Relaxed structures: P-6m2 MoP(0001) on Fm-3m Co(111)

4 cells of MoP(0001) on 7 of Co(111), with [11-20] along [2-31]; the film is strained by +1.5% and +1.5% in the plane and −0.8% along its normal. The learned potential PET-MAD placed the film on the substrate, for up to three pairs of terminations. DFT then relaxed up to 6 Å on each side of the interface, with the rest of the substrate held and the rest of the film rigid, and the same atoms of each slab alone.

The interface (42 Co, 16 Mo and 16 P atoms), relaxed in r2SCAN+rVV10:
74
Lattice="-1.2382 6.4341 0 -4.953 -4.2894 0 0 0 38.4" pbc="T T F"
Co -4.953 -1.43 7.614
Co -2.477 -1.43 7.614
Co -3.715 0.715 7.614
Co -1.238 0.715 7.614
Co -4.953 2.86 7.614
Co -2.477 2.86 7.614
Co -1.238 5.004 7.614
Co -4.953 -2.86 9.636
Co -3.715 -0.715 9.636
Co -1.238 -0.715 9.636
Co -4.953 1.43 9.636
Co -2.477 1.43 9.636
Co -3.715 3.574 9.636
Co -1.238 3.575 9.636
Co -3.715 -2.145 11.658
Co -4.953 0 11.658
Co -2.477 0 11.658
Co 0 0 11.658
Co -3.715 2.145 11.658
Co -1.238 2.145 11.658
Co -2.477 4.289 11.658
Co -4.955 -1.434 13.666
Co -2.475 -1.43 13.662
Co -3.715 0.723 13.679
Co -1.238 0.72 13.667
Co -4.958 2.855 13.68
Co -2.47 2.858 13.668
Co -1.228 5.001 13.679
Co -3.734 -0.726 15.649
Co -1.237 -0.687 15.646
Co -4.958 -2.845 15.71
Co -2.462 1.433 15.708
Co -3.69 3.565 15.651
Co -1.242 3.565 15.708
Co -4.952 1.433 15.766
Co -3.643 -2.198 17.625
Co -2.554 -0.03 17.616
Co -2.455 4.38 17.619
Co -1.239 2.151 17.747
Co -4.956 -0.039 17.764
Co -0.033 0.034 17.761
Co -3.675 2.157 17.765
Mo -4.967 1.437 19.846
Mo -4.532 -1.774 19.853
Mo -1.769 0.511 19.852
Mo -2.413 3.414 19.852
P -3.7 0 21.311
P -4.361 3.249 21.313
P -1.888 5.338 21.311
P -1.254 2.147 21.49
Mo -4.966 1.437 22.947
Mo -4.32 -1.769 22.966
Mo -1.871 0.33 22.966
Mo -2.519 3.593 22.967
P -3.731 0.014 24.53
P -1.253 2.147 24.533
P -4.357 3.213 24.533
P -1.86 5.361 24.53
Mo -4.348 -1.784 26.099
Mo -1.871 0.361 26.099
Mo -4.967 1.433 26.099
Mo -2.49 3.578 26.099
P -3.729 0.003 27.679
P -1.253 2.148 27.679
P -4.348 3.22 27.679
P -1.872 5.365 27.679
Mo -4.348 -1.787 29.261
Mo -1.871 0.358 29.261
Mo -4.967 1.43 29.261
Mo -2.49 3.575 29.261
P -3.728 0 30.818
P -1.251 2.144 30.818
P -4.347 3.217 30.818
P -1.87 5.361 30.818

The strained slab of P-6m2 MoP(0001) alone (16 Mo and 16 P atoms), relaxed in r2SCAN+rVV10:
32
Lattice="-1.2382 6.4341 0 -4.953 -4.2894 0 0 0 24" pbc="T T F"
Mo -4.349 -1.789 6.572
Mo -1.873 0.356 6.572
Mo -4.968 1.428 6.572
Mo -2.492 3.573 6.572
P -3.73 -0.002 7.947
P -1.254 2.142 7.947
P -4.349 3.215 7.947
P -1.873 5.359 7.947
Mo -4.348 -1.786 9.611
Mo -1.872 0.358 9.611
Mo -4.967 1.431 9.611
Mo -2.491 3.575 9.611
P -3.729 0 11.169
P -1.253 2.145 11.169
P -4.349 3.217 11.169
P -1.872 5.362 11.169
Mo -4.349 -1.787 12.753
Mo -1.872 0.357 12.753
Mo -4.968 1.43 12.753
Mo -2.491 3.574 12.753
P -3.73 0 14.332
P -1.254 2.144 14.332
P -4.349 3.217 14.332
P -1.873 5.362 14.332
Mo -4.349 -1.79 15.914
Mo -1.872 0.355 15.914
Mo -4.968 1.427 15.914
Mo -2.491 3.572 15.914
P -3.729 -0.004 17.471
P -1.252 2.141 17.471
P -4.348 3.213 17.471
P -1.871 5.358 17.471

The interface (42 Co, 16 Mo and 16 P atoms), relaxed in r2SCAN+rVV10:
74
Lattice="-1.2382 6.4341 0 -4.953 -4.2894 0 0 0 36" pbc="T T F"
Co -4.953 -1.43 6.569
Co -2.477 -1.43 6.569
Co -3.715 0.715 6.569
Co -1.238 0.715 6.569
Co -4.953 2.86 6.569
Co -2.477 2.86 6.569
Co -1.238 5.004 6.569
Co -4.953 -2.86 8.591
Co -3.715 -0.715 8.591
Co -1.238 -0.715 8.591
Co -4.953 1.43 8.591
Co -2.477 1.43 8.591
Co -3.715 3.574 8.591
Co -1.238 3.575 8.591
Co -3.715 -2.145 10.613
Co -4.953 0 10.613
Co -2.477 0 10.613
Co 0 0 10.613
Co -3.715 2.145 10.613
Co -1.238 2.145 10.613
Co -2.477 4.289 10.613
Co -4.956 -1.431 12.614
Co -2.467 -1.44 12.628
Co -3.711 0.71 12.613
Co -1.237 0.713 12.636
Co -4.947 2.87 12.627
Co -2.487 2.857 12.628
Co -1.234 5.007 12.614
Co -3.7 -0.728 14.617
Co -4.944 1.451 14.618
Co -1.258 3.571 14.621
Co -4.935 -2.842 14.654
Co -1.232 -0.738 14.656
Co -2.497 1.439 14.655
Co -3.715 3.576 14.733
Co -4.952 0.001 16.479
Co -4.941 -4.261 16.581
Co -2.459 -0.021 16.58
Co -1.266 2.139 16.584
Co -3.723 -2.081 16.725
Co -3.763 2.107 16.725
Co -2.418 4.267 16.735
P -4.353 -3.265 18.544
P -1.918 -1.028 18.544
P -2.432 2.177 18.545
P -4.965 0.01 18.601
Mo -3.738 -1.455 20.105
Mo -1.251 0.722 20.124
Mo -4.312 1.804 20.105
Mo -1.892 3.968 20.104
P -4.344 -3.222 21.693
P -1.883 -1.058 21.694
P -4.965 0.01 21.671
P -2.477 2.163 21.691
Mo -3.734 -1.423 23.251
Mo -1.25 0.723 23.255
Mo -4.343 1.789 23.25
Mo -1.867 3.943 23.251
P -4.346 -3.21 24.838
P -1.87 -1.065 24.838
P -4.965 0.007 24.838
P -2.489 2.152 24.838
Mo -3.727 -1.422 26.404
Mo -1.251 0.723 26.404
Mo -4.346 1.795 26.404
Mo -1.87 3.94 26.404
P -4.347 -3.206 28.06
P -1.871 -1.061 28.06
P -4.966 0.011 28.06
P -2.49 2.156 28.06
Mo -3.727 -1.418 29.468
Mo -1.25 0.727 29.468
Mo -4.346 1.799 29.468
Mo -1.869 3.944 29.468

The strained slab of P-6m2 MoP(0001) alone (16 Mo and 16 P atoms), relaxed in r2SCAN+rVV10:
32
Lattice="-1.2382 6.4341 0 -4.953 -4.2894 0 0 0 24" pbc="T T F"
P -4.347 -3.209 6.55
P -1.87 -1.064 6.55
P -4.966 0.008 6.55
P -2.489 2.153 6.55
Mo -3.727 -1.421 8.082
Mo -1.251 0.724 8.082
Mo -4.347 1.796 8.082
Mo -1.87 3.941 8.082
P -4.346 -3.206 9.701
P -1.869 -1.061 9.701
P -4.965 0.011 9.701
P -2.489 2.156 9.701
Mo -3.727 -1.42 11.257
Mo -1.251 0.724 11.257
Mo -4.346 1.797 11.257
Mo -1.87 3.941 11.257
P -4.346 -3.208 12.84
P -1.87 -1.063 12.84
P -4.966 0.009 12.84
P -2.489 2.154 12.84
Mo -3.727 -1.42 14.407
Mo -1.251 0.725 14.407
Mo -4.347 1.797 14.407
Mo -1.87 3.942 14.407
P -4.348 -3.204 16.063
P -1.871 -1.059 16.063
P -4.967 0.013 16.063
P -2.49 2.158 16.063
Mo -3.727 -1.416 17.471
Mo -1.25 0.729 17.471
Mo -4.346 1.801 17.471
Mo -1.869 3.945 17.471
